Relaxed crystal structures

Na3VOS3 (Cmc21), relaxed in r2SCAN:
{"group": "Cmc2_1", "cell": {"a": 9.648, "b": 11.87, "c": 5.872}, "sites": [["Na", "4a", 0, 0.1186, 0], ["Na", "8b", 0.2064, 0.3795, 0.02], ["V", "4a", 0, 0.2964, 0.4189], ["O", "4a", 0, 0.3013, 0.1373], ["S", "4a", 0, 0.1186, 0.5159], ["S", "8b", 0.1896, 0.3758, 0.5343]]}
